Relaxed structures from a DFT study of the reaction O-InMe2* + H2O → O-InMe(OH)* + CH4 (co-reactant's ligand exchange; following O-H* + InMe3 → O-InMe2* + CH4; the grafted In is bonded to one O and one OH of the surface) on hydroxylated bixbyite In2O3(111), with 3.4 bridging OH per nm²

They can include metastable forms and reference structures, such as a clean host or a free molecule. Learned potentials proposed many of the starting structures, and made any amorphous part.

A slab (C2H19In49O79), relaxed in r2SCAN+rVV10 with the first 49 atoms held:
149
Lattice="14.3236 0 0 -7.1618 12.4046 0 0 0 27.5" pbc="T T F"
H 4.276 0.312 6.001
H 11.913 3.546 6
H 5.291 8.563 6
H 0.086 6.326 6.257
H -1.729 9.163 6.256
H 1.632 9.319 6.257
O 4.125 0.157 6.938
O 12.12 3.493 6.937
O 5.232 8.755 6.94
O -0.043 6.332 7.211
O 1.694 9.202 7.21
O -1.659 9.272 7.21
O 3.449 5.996 7.622
O -3.696 6.416 7.621
O 0.241 12.394 7.621
O 8.838 3.029 7.812
O 5.363 3.233 7.812
O 7.277 6.14 7.812
O 10.528 0.13 7.859
O 2.008 3.218 7.858
O 8.942 9.052 7.859
In -1.904 5.331 8.169
In 3.492 8.091 8.17
In -1.595 11.385 8.169
In 3.666 1.933 8.328
In 7.031 1.986 8.265
In 10.812 2.209 8.328
In 9.084 5.096 8.264
In 5.364 5.319 8.264
In 7 8.26 8.328
In -0.003 8.269 8.389
In 1.7 5.216 8.525
In -3.497 8.32 8.525
In 1.79 11.269 8.525
In 0.347 2.245 8.673
In -5.394 10.978 8.673
In 5.04 11.583 8.672
O 1.87 0.644 8.817
O 12.826 1.298 8.816
O 6.782 10.46 8.818
O -0.257 4.351 9.133
O 3.517 10.007 9.134
O -3.268 10.448 9.133
O 5.279 0.783 9.196
O 11.002 4.181 9.196
O 5.198 7.437 9.195
O -1.653 7.294 9.305
O 1.667 7.327 9.305
O -0.021 10.185 9.306
O 7.327 2.227 10.34
O 5.451 4.94 10.329
O 8.723 5.19 10.34
O 3.473 2.35 10.525
O 7.451 8.201 10.519
O 10.544 1.834 10.55
O 1.94 4.887 10.685
O -3.901 8.278 10.697
O 1.953 11.655 10.703
O 0.299 2.028 10.84
O -5.547 11.139 10.833
O 5.263 11.646 10.842
In 2.049 0.869 11.178
In 5.39 1.309 11.189
In 12.548 1.35 11.157
In 10.499 4.035 11.211
In 5.563 7.074 11.21
In 6.895 10.177 11.157
In 0.002 4.145 11.306
In -3.571 10.341 11.309
In 3.573 10.335 11.311
In 7.16 4.119 11.367
In 0.268 10.484 11.438
In 8.773 1.184 11.537
In 3.812 4.227 11.463
In 1.779 6.93 11.451
In 8.904 6.981 11.467
In -2.06 7.39 11.461
O -0.292 6.258 11.772
O 1.857 9.031 11.771
O -1.587 9.539 11.784
O -1.926 3.401 11.929
O 5.191 9.043 11.951
O -3.264 12.396 11.957
O 6.856 0.054 12.091
O 10.829 5.923 12.138
O 3.756 6.428 12.121
O 5.596 3.043 12.386
O 8.885 3.265 12.394
O 6.992 6.021 12.379
O 1.623 0.957 13.317
O 12.681 0.966 13.277
O 7.256 10.432 13.256
O 0.276 3.963 13.476
O 3.312 4.082 13.465
O 9.004 7.471 13.476
O -3.859 10.188 13.466
O 3.54 10.676 13.456
O 9.067 0.746 13.643
O 1.487 7.002 13.803
O -1.861 7.622 13.789
In 2.105 9.098 13.941
O 0.368 10.263 13.904
In -0.339 6.039 13.957
In -1.774 9.681 13.966
In -1.666 3.071 14.096
In 5.371 9.48 14.114
In -3.733 12.34 14.124
In 7.135 0.078 14.212
In 7.142 12.346 14.242
In 3.491 6.072 14.323
In 10.654 6.337 14.333
In 10.969 0.176 14.443
In 8.776 9.305 14.443
In 1.873 2.927 14.472
In 8.953 2.951 14.477
In 5.19 3.197 14.454
In 7.279 6.291 14.452
O 3.802 8.155 14.735
O -1.992 5.071 14.779
O -1.846 11.616 14.787
O 7.01 2.138 14.895
O 8.946 5.045 14.896
O 5.459 5.257 14.894
O 3.66 1.844 15.032
O 10.898 2.318 14.961
O 6.919 8.305 15.098
O 5.547 11.342 15.281
O 0.018 1.951 15.383
O -5.464 11.376 15.383
O 2.168 4.798 15.682
O -4.08 8.132 15.671
H -0.131 1.918 16.336
H -5.556 11.337 16.343
O 3.086 12.075 16.4
H 2.282 4.801 16.636
H -4.149 8.052 16.626
H 7.022 9.085 16.556
H 9.972 0.488 16.828
H 4.183 8.618 17.114
O 7.229 9.74 17.291
In 4.957 11.208 17.349
H 12.633 1.447 17.702
C 4.104 9.325 17.942
H -0.189 0.52 18.009
H 7.223 9.216 18.097
C 13.057 0.565 18.19
H 3.051 9.471 18.181
H 4.611 8.918 18.817
H 12.904 0.667 19.264

A slab (C2H19In49O79), relaxed in r2SCAN+rVV10 with the first 49 atoms held:
149
Lattice="14.3236 0 0 -7.1618 12.4046 0 0 0 27.5" pbc="T T F"
H 4.276 0.312 6.001
H 11.913 3.546 6
H 5.291 8.563 6
H 0.086 6.326 6.257
H -1.729 9.163 6.256
H 1.632 9.319 6.257
O 4.125 0.157 6.938
O 12.12 3.493 6.937
O 5.232 8.755 6.94
O -0.043 6.332 7.211
O 1.694 9.202 7.21
O -1.659 9.272 7.21
O 3.449 5.996 7.622
O -3.696 6.416 7.621
O 0.241 12.394 7.621
O 8.838 3.029 7.812
O 5.363 3.233 7.812
O 7.277 6.14 7.812
O 10.528 0.13 7.859
O 2.008 3.218 7.858
O 8.942 9.052 7.859
In -1.904 5.331 8.169
In 3.492 8.091 8.17
In -1.595 11.385 8.169
In 3.666 1.933 8.328
In 7.031 1.986 8.265
In 10.812 2.209 8.328
In 9.084 5.096 8.264
In 5.364 5.319 8.264
In 7 8.26 8.328
In -0.003 8.269 8.389
In 1.7 5.216 8.525
In -3.497 8.32 8.525
In 1.79 11.269 8.525
In 0.347 2.245 8.673
In -5.394 10.978 8.673
In 5.04 11.583 8.672
O 1.87 0.644 8.817
O 12.826 1.298 8.816
O 6.782 10.46 8.818
O -0.257 4.351 9.133
O 3.517 10.007 9.134
O -3.268 10.448 9.133
O 5.279 0.783 9.196
O 11.002 4.181 9.196
O 5.198 7.437 9.195
O -1.653 7.294 9.305
O 1.667 7.327 9.305
O -0.021 10.185 9.306
O 7.313 2.241 10.332
O 5.439 4.948 10.333
O 8.717 5.207 10.329
O 10.547 1.843 10.526
O 3.477 2.34 10.532
O 7.444 8.215 10.526
O 1.948 4.882 10.69
O -3.907 8.28 10.69
O 1.953 11.647 10.689
O 0.296 2.026 10.844
O -5.556 11.14 10.841
O 5.258 11.647 10.846
In 2.05 0.87 11.184
In 5.409 1.282 11.208
In 12.539 1.353 11.157
In 10.5 4.049 11.206
In 5.56 7.078 11.212
In 6.888 10.186 11.165
In 0.001 4.141 11.312
In -3.583 10.334 11.315
In 3.567 10.336 11.303
In 7.158 4.13 11.364
In 1.786 6.915 11.445
In 0.257 10.494 11.447
In 8.763 1.197 11.479
In 3.819 4.212 11.473
In 8.901 6.987 11.462
In -2.059 7.393 11.457
O 1.867 9.016 11.749
O -0.289 6.255 11.776
O -1.605 9.532 11.779
O -1.932 3.401 11.936
O 5.184 9.044 11.96
O -3.269 12.385 11.958
O 6.876 0.05 12.135
O 10.84 5.932 12.132
O 3.763 6.442 12.161
O 5.6 3.039 12.384
O 8.886 3.315 12.377
O 6.992 6.027 12.37
O 1.627 0.961 13.332
O 12.656 0.97 13.28
O 7.218 10.477 13.284
O 9.14 0.823 13.491
O 0.269 3.951 13.487
O 3.32 4.069 13.47
O 9.021 7.481 13.463
O -3.878 10.193 13.49
O 3.543 10.644 13.466
O 1.499 6.972 13.809
O -1.858 7.622 13.81
O 0.368 10.212 13.827
In 2.088 9.061 13.903
In -0.349 6.028 13.955
In -1.775 9.688 13.961
In -1.692 3.056 14.102
In 5.365 9.488 14.112
In -3.692 12.333 14.123
In 7.12 12.38 14.245
In 3.498 6.05 14.347
In 10.648 6.345 14.33
In 0.165 12.401 14.32
In 10.893 0.163 14.443
In 7.278 6.284 14.44
In 1.884 2.919 14.465
In 8.969 2.948 14.452
In 5.232 3.156 14.456
In 8.742 9.295 14.457
O -2.009 5.055 14.773
O -1.787 11.615 14.775
O 7.059 2.106 14.9
O 8.952 5.044 14.886
O 5.462 5.233 14.895
O 3.76 8.186 14.869
O 3.673 1.833 15.042
O 10.894 2.266 15.036
O 6.885 8.292 15.005
O 5.452 11.438 15.334
O 0.011 1.952 15.407
O -5.498 11.384 15.411
O 2.175 4.782 15.701
O -4.127 8.121 15.698
O 1.996 11.883 15.811
H 3.545 9.121 16.278
H -0.142 1.973 16.358
H -5.449 11.455 16.371
H 2.763 10.514 16.526
H 9.085 0.041 16.592
H 2.336 4.756 16.648
H -4.247 7.989 16.643
O 3.39 9.858 16.943
H 6.846 8.96 17.236
H 11.26 1.198 17.372
In 5.212 11.092 17.436
C 6.697 9.67 18.052
C 11.428 0.48 18.178
H 7.641 10.167 18.288
H 10.47 0.219 18.631
H 12.036 0.958 18.947
H 6.363 9.141 18.944

A slab (C2H19In49O79), relaxed in r2SCAN+rVV10 with the first 49 atoms held:
149
Lattice="14.3236 0 0 -7.1618 12.4046 0 0 0 27.5" pbc="T T F"
H 4.276 0.312 6.001
H 11.913 3.546 6
H 5.291 8.563 6
H 0.086 6.326 6.257
H -1.729 9.163 6.256
H 1.632 9.319 6.257
O 4.125 0.157 6.938
O 12.12 3.493 6.937
O 5.232 8.755 6.94
O -0.043 6.332 7.211
O 1.694 9.202 7.21
O -1.659 9.272 7.21
O 3.449 5.996 7.622
O -3.696 6.416 7.621
O 0.241 12.394 7.621
O 8.838 3.029 7.812
O 5.363 3.233 7.812
O 7.277 6.14 7.812
O 10.528 0.13 7.859
O 2.008 3.218 7.858
O 8.942 9.052 7.859
In -1.904 5.331 8.169
In 3.492 8.091 8.17
In -1.595 11.385 8.169
In 3.666 1.933 8.328
In 7.031 1.986 8.265
In 10.812 2.209 8.328
In 9.084 5.096 8.264
In 5.364 5.319 8.264
In 7 8.26 8.328
In -0.003 8.269 8.389
In 1.7 5.216 8.525
In -3.497 8.32 8.525
In 1.79 11.269 8.525
In 0.347 2.245 8.673
In -5.394 10.978 8.673
In 5.04 11.583 8.672
O 1.87 0.644 8.817
O 12.826 1.298 8.816
O 6.782 10.46 8.818
O -0.257 4.351 9.133
O 3.517 10.007 9.134
O -3.268 10.448 9.133
O 5.279 0.783 9.196
O 11.002 4.181 9.196
O 5.198 7.437 9.195
O -1.653 7.294 9.305
O 1.667 7.327 9.305
O -0.021 10.185 9.306
O 7.316 2.239 10.332
O 5.449 4.946 10.328
O 8.719 5.21 10.33
O 10.547 1.845 10.525
O 3.477 2.337 10.529
O 7.447 8.217 10.525
O 1.943 4.876 10.684
O -3.905 8.281 10.692
O 1.959 11.646 10.694
O 0.293 2.025 10.844
O -5.558 11.139 10.845
O 5.257 11.646 10.848
In 12.538 1.354 11.147
In 2.05 0.869 11.183
In 5.415 1.278 11.209
In 10.5 4.056 11.205
In 5.561 7.078 11.212
In 6.886 10.184 11.177
In 0 4.14 11.308
In -3.581 10.334 11.317
In 3.573 10.317 11.3
In 7.159 4.133 11.366
In 1.783 6.912 11.445
In 8.764 1.198 11.476
In 3.82 4.213 11.46
In 8.9 6.99 11.465
In -2.059 7.396 11.456
In 0.266 10.494 11.453
O -0.296 6.251 11.769
O 1.865 9.014 11.754
O -1.597 9.536 11.783
O -1.936 3.401 11.938
O 5.193 9.041 11.966
O -3.266 12.384 11.956
O 6.888 0.05 12.15
O 10.838 5.937 12.134
O 3.76 6.424 12.131
O 5.6 3.038 12.374
O 8.891 3.325 12.38
O 6.993 6.03 12.377
O 1.623 0.959 13.328
O 12.644 0.979 13.275
O 7.199 10.477 13.306
O 9.153 0.862 13.494
O 0.272 3.95 13.479
O 3.325 4.065 13.461
O 9.015 7.484 13.468
O -3.876 10.189 13.49
O 3.552 10.633 13.459
O 1.492 6.955 13.795
O -1.858 7.621 13.807
In -0.353 6.026 13.948
In 2.102 9.04 13.915
O 0.381 10.2 13.864
In -1.765 9.689 13.963
In -1.678 3.058 14.098
In -3.692 12.332 14.121
In 5.36 9.463 14.153
In 7.117 12.385 14.246
In 7.323 0.018 14.343
In 3.506 6.046 14.329
In 10.649 6.35 14.328
In 10.891 0.136 14.378
In 5.227 3.162 14.447
In 1.888 2.921 14.46
In 8.959 2.959 14.453
In 7.277 6.295 14.451
In 8.747 9.298 14.466
O -2.011 5.047 14.769
O 3.783 8.142 14.78
O -1.789 11.616 14.775
O 7.051 2.127 14.883
O 8.958 5.047 14.892
O 5.47 5.231 14.889
O 3.671 1.832 15.035
O 10.907 2.26 15.089
O 6.907 8.305 15.053
O -0.001 1.963 15.395
O -5.491 11.39 15.41
O 5.432 11.481 15.352
O 2.178 4.775 15.693
O -4.104 8.121 15.697
O 1.876 12.056 15.81
H 1.806 11.21 16.268
H -0.118 1.95 16.351
H -5.424 11.477 16.367
H 10.999 1.621 16.606
H 2.36 4.733 16.636
H -4.228 7.973 16.638
H 10.014 0.505 17.002
H 3.642 9.391 17.058
O 10.865 0.911 17.314
In 5.176 11.591 17.468
H 0.518 0.352 17.606
C 3.801 10.009 17.945
C 14.036 0.204 18.327
H 2.853 10.437 18.279
H -0.614 1.18 18.692
H 4.185 9.371 18.74
H 7.279 12.053 19.173

A slab (C2H19In49O79), relaxed in r2SCAN+rVV10 with the first 49 atoms held:
149
Lattice="14.3236 0 0 -7.1618 12.4046 0 0 0 27.5" pbc="T T F"
H 4.276 0.312 6.001
H 11.913 3.546 6
H 5.291 8.563 6
H 0.086 6.326 6.257
H -1.729 9.163 6.256
H 1.632 9.319 6.257
O 4.125 0.157 6.938
O 12.12 3.493 6.937
O 5.232 8.755 6.94
O -0.043 6.332 7.211
O 1.694 9.202 7.21
O -1.659 9.272 7.21
O 3.449 5.996 7.622
O -3.696 6.416 7.621
O 0.241 12.394 7.621
O 8.838 3.029 7.812
O 5.363 3.233 7.812
O 7.277 6.14 7.812
O 10.528 0.13 7.859
O 2.008 3.218 7.858
O 8.942 9.052 7.859
In -1.904 5.331 8.169
In 3.492 8.091 8.17
In -1.595 11.385 8.169
In 3.666 1.933 8.328
In 7.031 1.986 8.265
In 10.812 2.209 8.328
In 9.084 5.096 8.264
In 5.364 5.319 8.264
In 7 8.26 8.328
In -0.003 8.269 8.389
In 1.7 5.216 8.525
In -3.497 8.32 8.525
In 1.79 11.269 8.525
In 0.347 2.245 8.673
In -5.394 10.978 8.673
In 5.04 11.583 8.672
O 1.87 0.644 8.817
O 12.826 1.298 8.816
O 6.782 10.46 8.818
O -0.257 4.351 9.133
O 3.517 10.007 9.134
O -3.268 10.448 9.133
O 5.279 0.783 9.196
O 11.002 4.181 9.196
O 5.198 7.437 9.195
O -1.653 7.294 9.305
O 1.667 7.327 9.305
O -0.021 10.185 9.306
O 7.33 2.219 10.341
O 5.452 4.943 10.326
O 8.722 5.186 10.337
O 3.477 2.348 10.522
O 7.447 8.206 10.524
O 10.541 1.832 10.553
O 1.945 4.885 10.682
O -3.908 8.27 10.687
O 1.954 11.651 10.712
O 0.301 2.032 10.838
O -5.555 11.141 10.832
O 5.259 11.65 10.847
In 12.55 1.359 11.14
In 2.054 0.87 11.165
In 5.404 1.295 11.196
In 10.496 4.033 11.208
In 5.566 7.079 11.213
In 6.892 10.181 11.167
In 0.005 4.15 11.303
In -3.585 10.331 11.307
In 3.575 10.332 11.314
In 7.159 4.114 11.362
In 1.786 6.926 11.445
In 3.818 4.223 11.458
In 8.901 6.975 11.463
In -2.063 7.389 11.455
In 0.264 10.486 11.458
In 8.768 1.177 11.552
O -0.29 6.261 11.767
O 1.877 9.025 11.761
O -1.602 9.537 11.772
O -1.924 3.405 11.924
O -3.265 12.386 11.943
O 5.192 9.05 11.966
O 6.87 0.063 12.134
O 10.836 5.916 12.132
O 3.763 6.429 12.123
O 5.592 3.042 12.376
O 8.885 3.264 12.393
O 6.994 6.015 12.373
O 1.632 0.973 13.304
O 12.697 0.987 13.264
O 7.25 10.46 13.27
O 0.28 3.97 13.473
O 3.316 4.084 13.459
O 9.022 7.464 13.465
O -3.891 10.176 13.459
O 3.547 10.675 13.485
O 9.095 0.754 13.655
O 1.493 6.987 13.795
O -1.867 7.622 13.783
O 0.358 10.228 13.838
In -0.341 6.049 13.95
In 2.095 9.078 13.926
In -1.794 9.68 13.954
In -1.658 3.094 14.087
In 5.381 9.471 14.145
In -3.73 12.338 14.099
In 7.16 12.368 14.229
In 7.164 0.045 14.294
In 3.499 6.072 14.324
In 10.654 6.339 14.327
In 11.002 0.196 14.376
In 5.196 3.197 14.445
In 7.275 6.295 14.448
In 8.752 9.285 14.448
In 1.883 2.935 14.465
In 8.947 2.959 14.473
O -1.987 5.08 14.786
O 3.786 8.161 14.755
O -1.873 11.6 14.774
O 7.009 2.162 14.9
O 8.948 5.048 14.896
O 5.456 5.257 14.892
O 3.663 1.842 15.033
O 10.912 2.336 14.976
O 6.919 8.298 15.046
O 5.552 11.394 15.297
O 0.029 1.96 15.379
O -5.456 11.398 15.398
O 2.175 4.798 15.686
O -4.084 8.131 15.681
H -0.1 1.936 16.334
H -5.392 11.516 16.352
O 0.715 11.987 16.394
O 10.4 0.088 16.543
H 1.693 12.202 16.537
H 10.515 1.047 16.647
H 2.318 4.787 16.637
H -4.202 7.996 16.626
H 7.372 0.161 16.975
H 4.108 8.869 17.017
In 4.995 11.411 17.358
H 12.919 1.563 17.931
C 4.214 9.491 17.907
H 0.048 0.527 17.95
C 13.323 0.599 18.252
H 3.236 9.628 18.37
H 4.873 8.99 18.615
H 13.291 0.568 19.341

A slab (C2H17In49O78), relaxed in r2SCAN+rVV10 with the first 49 atoms held:
146
Lattice="14.3236 0 0 -7.1618 12.4046 0 0 0 27.5" pbc="T T F"
H 4.276 0.312 6.001
H 11.913 3.546 6
H 5.291 8.563 6
H 0.086 6.326 6.257
H -1.729 9.163 6.256
H 1.632 9.319 6.257
O 4.125 0.157 6.938
O 12.12 3.493 6.937
O 5.232 8.755 6.94
O -0.043 6.332 7.211
O 1.694 9.202 7.21
O -1.659 9.272 7.21
O 3.449 5.996 7.622
O -3.696 6.416 7.621
O 0.241 12.394 7.621
O 8.838 3.029 7.812
O 5.363 3.233 7.812
O 7.277 6.14 7.812
O 10.528 0.13 7.859
O 2.008 3.218 7.858
O 8.942 9.052 7.859
In -1.904 5.331 8.169
In 3.492 8.091 8.17
In -1.595 11.385 8.169
In 3.666 1.933 8.328
In 7.031 1.986 8.265
In 10.812 2.209 8.328
In 9.084 5.096 8.264
In 5.364 5.319 8.264
In 7 8.26 8.328
In -0.003 8.269 8.389
In 1.7 5.216 8.525
In -3.497 8.32 8.525
In 1.79 11.269 8.525
In 0.347 2.245 8.673
In -5.394 10.978 8.673
In 5.04 11.583 8.672
O 1.87 0.644 8.817
O 12.826 1.298 8.816
O 6.782 10.46 8.818
O -0.257 4.351 9.133
O 3.517 10.007 9.134
O -3.268 10.448 9.133
O 5.279 0.783 9.196
O 11.002 4.181 9.196
O 5.198 7.437 9.195
O -1.653 7.294 9.305
O 1.667 7.327 9.305
O -0.021 10.185 9.306
O 7.324 2.227 10.34
O 5.449 4.94 10.329
O 8.722 5.187 10.339
O 10.542 1.833 10.548
O 3.472 2.35 10.525
O 7.452 8.205 10.521
O 1.941 4.888 10.685
O -3.901 8.276 10.693
O 1.956 11.652 10.706
O 0.299 2.03 10.839
O -5.55 11.14 10.833
O 5.263 11.647 10.843
In 12.548 1.352 11.15
In 2.047 0.869 11.173
In 5.388 1.309 11.188
In 10.497 4.034 11.209
In 5.565 7.08 11.213
In 6.895 10.179 11.17
In 0.001 4.148 11.305
In -3.579 10.335 11.312
In 3.579 10.331 11.315
In 7.158 4.118 11.367
In 0.267 10.481 11.438
In 8.77 1.183 11.532
In 3.812 4.229 11.463
In 1.78 6.93 11.453
In 8.904 6.978 11.463
In -2.061 7.389 11.459
O -0.292 6.259 11.77
O 1.86 9.033 11.774
O -1.591 9.538 11.786
O -1.927 3.401 11.924
O 5.198 9.046 11.965
O -3.268 12.391 11.954
O 6.853 0.052 12.087
O 10.838 5.917 12.131
O 3.758 6.432 12.124
O 5.596 3.039 12.387
O 8.885 3.26 12.393
O 6.995 6.018 12.373
O 1.62 0.97 13.311
O 12.676 0.974 13.27
O 7.259 10.458 13.27
O 0.273 3.966 13.475
O 3.31 4.084 13.463
O 9.028 7.467 13.464
O -3.874 10.181 13.473
O 3.554 10.672 13.465
O 9.061 0.744 13.639
O 1.485 7.001 13.801
O -1.862 7.621 13.792
In 2.103 9.099 13.943
O 0.365 10.263 13.902
In -0.341 6.041 13.956
In -1.784 9.678 13.966
In -1.674 3.074 14.089
In -3.74 12.338 14.111
In 7.128 0.074 14.206
In 5.382 9.475 14.151
In 7.141 12.366 14.236
In 3.493 6.075 14.327
In 10.652 6.336 14.329
In 10.963 0.178 14.42
In 7.274 6.293 14.449
In 1.872 2.934 14.469
In 8.948 2.951 14.476
In 5.186 3.193 14.454
In 8.755 9.285 14.452
O -1.996 5.069 14.778
O 3.788 8.16 14.756
O -1.854 11.614 14.784
O 7.007 2.131 14.898
O 8.942 5.041 14.893
O 5.455 5.25 14.891
O 3.654 1.841 15.033
O 10.894 2.304 14.967
O 6.922 8.293 15.04
O 5.552 11.383 15.301
O 0.017 1.96 15.383
O -5.452 11.397 15.4
O 2.166 4.802 15.682
O -4.083 8.127 15.684
H -0.151 1.946 16.333
H -5.391 11.512 16.355
O 3.012 12.009 16.369
H 2.293 4.801 16.635
H -4.199 7.994 16.629
H 9.823 0.397 16.79
H 4.074 8.782 17.09
In 4.876 11.346 17.34
H 12.417 1.617 17.553
C 4.61 9.292 17.893
H 5.58 8.81 18.016
H -0.418 0.798 18.12
C 12.813 0.794 18.153
H 4.048 9.212 18.823
H 12.518 0.953 19.19

A slab (CH15In49O79), relaxed in r2SCAN+rVV10 with the first 49 atoms held:
144
Lattice="14.3236 0 0 -7.1618 12.4046 0 0 0 27.5" pbc="T T F"
H 4.276 0.312 6.001
H 11.913 3.546 6
H 5.291 8.563 6
H 0.086 6.326 6.257
H -1.729 9.163 6.256
H 1.632 9.319 6.257
O 4.125 0.157 6.938
O 12.12 3.493 6.937
O 5.232 8.755 6.94
O -0.043 6.332 7.211
O 1.694 9.202 7.21
O -1.659 9.272 7.21
O 3.449 5.996 7.622
O -3.696 6.416 7.621
O 0.241 12.394 7.621
O 8.838 3.029 7.812
O 5.363 3.233 7.812
O 7.277 6.14 7.812
O 10.528 0.13 7.859
O 2.008 3.218 7.858
O 8.942 9.052 7.859
In -1.904 5.331 8.169
In 3.492 8.091 8.17
In -1.595 11.385 8.169
In 3.666 1.933 8.328
In 7.031 1.986 8.265
In 10.812 2.209 8.328
In 9.084 5.096 8.264
In 5.364 5.319 8.264
In 7 8.26 8.328
In -0.003 8.269 8.389
In 1.7 5.216 8.525
In -3.497 8.32 8.525
In 1.79 11.269 8.525
In 0.347 2.245 8.673
In -5.394 10.978 8.673
In 5.04 11.583 8.672
O 1.87 0.644 8.817
O 12.826 1.298 8.816
O 6.782 10.46 8.818
O -0.257 4.351 9.133
O 3.517 10.007 9.134
O -3.268 10.448 9.133
O 5.279 0.783 9.196
O 11.002 4.181 9.196
O 5.198 7.437 9.195
O -1.653 7.294 9.305
O 1.667 7.327 9.305
O -0.021 10.185 9.306
O 7.324 2.226 10.34
O 5.444 4.941 10.33
O 8.723 5.186 10.34
O 10.54 1.833 10.549
O 3.476 2.354 10.521
O 7.449 8.203 10.522
O 1.942 4.889 10.685
O -3.901 8.276 10.694
O 1.955 11.654 10.709
O 0.299 2.03 10.836
O -5.548 11.14 10.83
O 5.26 11.645 10.841
In 12.547 1.355 11.145
In 2.055 0.871 11.163
In 5.389 1.311 11.187
In 10.502 4.032 11.213
In 5.564 7.075 11.212
In 6.896 10.179 11.162
In 0.002 4.146 11.309
In -3.578 10.336 11.313
In 3.576 10.336 11.317
In 7.157 4.119 11.365
In 0.265 10.483 11.439
In 8.77 1.183 11.538
In 3.809 4.228 11.473
In 1.78 6.929 11.452
In 8.905 6.978 11.466
In -2.061 7.389 11.46
O -0.29 6.261 11.77
O 1.86 9.034 11.775
O -1.59 9.541 11.789
O -1.923 3.398 11.934
O -3.258 12.388 11.949
O 5.189 9.045 11.959
O 6.857 0.056 12.089
O 10.836 5.918 12.132
O 3.758 6.434 12.132
O 5.591 3.043 12.387
O 8.882 3.255 12.391
O 6.995 6.018 12.374
O 1.642 0.979 13.287
O 12.665 0.958 13.254
O 7.263 10.452 13.255
O 0.28 3.973 13.475
O 3.302 4.082 13.473
O 9.027 7.469 13.467
O -3.876 10.186 13.475
O 3.546 10.675 13.479
O 9.057 0.732 13.658
O 1.487 7 13.802
O -1.861 7.623 13.789
In 2.1 9.091 13.941
O 0.365 10.264 13.916
In -0.341 6.04 13.956
In -1.787 9.679 13.969
In -1.649 3.069 14.113
In 5.386 9.454 14.128
In -3.74 12.343 14.11
In 7.114 0.083 14.208
In 7.161 12.378 14.2
In 3.489 6.075 14.335
In 10.654 6.336 14.33
In 10.974 0.191 14.402
In 7.274 6.295 14.45
In 1.859 2.928 14.492
In 8.938 2.96 14.475
In 5.175 3.199 14.455
In 8.755 9.291 14.455
O -1.993 5.073 14.782
O 3.786 8.167 14.777
O -1.857 11.615 14.787
O 6.998 2.139 14.891
O 10.886 2.328 14.939
O 8.939 5.046 14.894
O 5.452 5.256 14.895
O 3.652 1.841 15.04
O 6.921 8.294 15.048
O -0.007 1.943 15.344
O 5.579 11.346 15.26
O -5.464 11.411 15.386
O 2.165 4.804 15.69
O -4.079 8.133 15.68
H -0.221 1.69 16.278
H -5.482 11.59 16.334
O 3.306 12.355 16.529
H 2.267 4.804 16.646
H -4.18 8.013 16.628
H 10.383 0.88 16.78
In 5.121 11.484 17.278
O 13.555 0.678 17.574
H 5.066 8.888 17.916
H 13.683 0.96 18.483
C 4.879 9.769 18.529
H 3.859 9.742 18.905
H 5.577 9.791 19.364
